Relaxed structures: Cmcm BaPd(010) on F-43m NbFeSb(110)

4 cells of BaPd(010) on 3 of NbFeSb(110), with [100] along [1-10]; the film is strained by −3.9% and −4.9% in the plane and +6.5% along its normal. The learned potential PET-MAD placed the film on the substrate, for up to three pairs of terminations. DFT then relaxed up to 6 Å on each side of the interface, with the rest of the substrate held and the rest of the film rigid, and the same atoms of each slab alone.

The interface (16 Ba, 33 Fe, 33 Nb, 16 Pd and 33 Sb atoms), relaxed in r2SCAN+rVV10:
131
Lattice="4.1792 0 0 0 17.7307 0 0 0 48" pbc="T T F"
Sb 4.176 3.039 7.349
Sb 4.176 8.949 7.349
Sb 4.176 14.859 7.349
Nb 4.178 0.054 7.641
Nb 4.178 5.965 7.641
Nb 4.178 11.875 7.641
Fe 2.092 1.48 7.702
Fe 2.092 7.39 7.702
Fe 2.092 13.301 7.702
Nb 2.09 2.962 9.543
Nb 2.09 8.872 9.543
Nb 2.09 14.782 9.543
Fe 0 4.489 9.609
Fe 0 10.4 9.609
Fe 0 16.31 9.609
Sb 2.09 0.003 9.679
Sb 2.09 5.913 9.679
Sb 2.09 11.823 9.679
Nb 0.001 0.015 11.738
Fe 2.089 1.488 11.747
Sb 4.178 2.97 11.68
Nb 0.001 5.925 11.738
Fe 2.089 7.399 11.747
Sb 4.178 8.88 11.68
Nb 0.001 11.835 11.738
Fe 2.089 13.309 11.747
Sb 4.178 14.79 11.68
Sb 2.09 0 13.802
Nb 2.09 2.955 13.802
Fe 0 4.433 13.802
Sb 2.09 5.91 13.802
Nb 2.09 8.865 13.802
Fe 0 10.343 13.802
Sb 2.09 11.821 13.802
Nb 2.09 14.776 13.802
Fe 0 16.253 13.802
Nb 0 0 15.892
Fe 2.09 1.478 15.892
Sb 0 2.955 15.892
Nb 0 5.91 15.892
Fe 2.09 7.388 15.892
Sb 0 8.865 15.892
Nb 0 11.821 15.892
Fe 2.09 13.298 15.892
Sb 0 14.776 15.892
Sb 2.09 0 17.981
Nb 2.09 2.955 17.981
Fe 0 4.433 17.981
Sb 2.09 5.91 17.981
Nb 2.09 8.865 17.981
Fe 0 10.343 17.981
Sb 2.09 11.821 17.981
Nb 2.09 14.776 17.981
Fe 0 16.253 17.981
Nb 0 0 20.071
Fe 2.09 1.478 20.071
Sb 0 2.955 20.071
Nb 0 5.91 20.071
Fe 2.09 7.388 20.071
Sb 0 8.865 20.071
Nb 0 11.821 20.071
Fe 2.09 13.298 20.071
Sb 0 14.776 20.071
Sb 2.09 0 22.16
Nb 2.09 2.955 22.16
Fe 0 4.433 22.16
Sb 2.09 5.91 22.16
Nb 2.09 8.865 22.16
Fe 0 10.343 22.16
Sb 2.09 11.821 22.16
Nb 2.09 14.776 22.16
Fe 0 16.253 22.16
Nb 0 5.911 24.228
Fe 2.09 7.376 24.243
Nb 0 11.823 24.239
Fe 2.09 13.293 24.247
Nb 0 17.728 24.247
Fe 2.09 1.473 24.254
Sb 0 2.954 24.261
Sb 0 8.864 24.251
Sb 0 14.775 24.258
Sb 2.089 5.869 26.286
Fe 0 10.344 26.328
Sb 2.089 11.789 26.307
Fe 0 16.253 26.339
Sb 2.09 17.671 26.323
Nb 2.09 2.901 26.38
Fe 0 4.453 26.373
Nb 2.089 8.839 26.366
Nb 2.09 14.744 26.375
Fe 2.09 1.428 28.298
Nb 0 5.932 28.305
Fe 2.089 7.388 28.309
Nb 0 11.931 28.329
Fe 2.089 13.233 28.393
Nb 0 0.068 28.464
Sb 0 2.99 28.494
Sb 0 8.963 28.522
Sb 0 14.847 28.477
Pd 4.178 4.699 30.692
Ba 2.088 7.002 30.948
Ba 2.089 10.66 30.896
Pd 4.178 13.054 30.852
Ba 2.089 15.621 31.009
Ba 2.089 2.398 31.209
Pd 4.178 0.116 31.583
Pd 4.177 8.777 32.628
Pd 4.178 6.115 33.08
Pd 4.178 11.406 33.174
Pd 4.178 15.616 33.526
Pd 4.178 2.123 33.689
Ba 2.088 13.307 34.162
Ba 2.088 4.428 34.373
Ba 2.088 17.704 34.419
Ba 2.088 8.861 34.613
Ba 4.177 2.202 37.166
Ba 4.177 6.634 37.166
Ba 4.177 11.067 37.166
Ba 4.177 15.5 37.166
Pd 2.093 4.422 38.045
Pd 2.093 8.855 38.045
Pd 2.093 13.287 38.045
Pd 2.093 17.72 38.045
Pd 2.084 2.208 39.693
Pd 2.084 6.64 39.693
Pd 2.084 11.073 39.693
Pd 2.084 15.506 39.693
Ba 4.178 4.423 40.68
Ba 4.178 8.856 40.68
Ba 4.178 13.289 40.68
Ba 4.178 17.721 40.68

The strained slab of Cmcm BaPd(010) alone (16 Ba and 16 Pd atoms), relaxed in r2SCAN+rVV10:
32
Lattice="4.1792 0 0 0 17.7307 0 0 0 23.04" pbc="T T F"
Ba 2.078 2.147 6.614
Ba 2.077 6.576 6.609
Ba 2.078 11.008 6.612
Ba 2.079 15.441 6.612
Pd 4.163 4.363 7.606
Pd 4.161 8.789 7.606
Pd 4.163 13.229 7.603
Pd 4.163 17.66 7.603
Pd 4.17 2.144 9.251
Pd 4.169 6.578 9.255
Pd 4.169 11.01 9.254
Pd 4.17 15.442 9.255
Ba 2.079 4.362 10.13
Ba 2.079 8.793 10.131
Ba 2.079 13.226 10.129
Ba 2.08 17.659 10.129
Ba 4.167 2.142 12.918
Ba 4.167 6.574 12.918
Ba 4.167 11.007 12.918
Ba 4.167 15.44 12.918
Pd 2.083 4.362 13.796
Pd 2.083 8.795 13.796
Pd 2.083 13.227 13.796
Pd 2.083 17.66 13.796
Pd 2.075 2.148 15.444
Pd 2.075 6.58 15.444
Pd 2.075 11.013 15.444
Pd 2.075 15.446 15.444
Ba 4.169 4.363 16.431
Ba 4.169 8.796 16.431
Ba 4.169 13.229 16.431
Ba 4.169 17.661 16.431
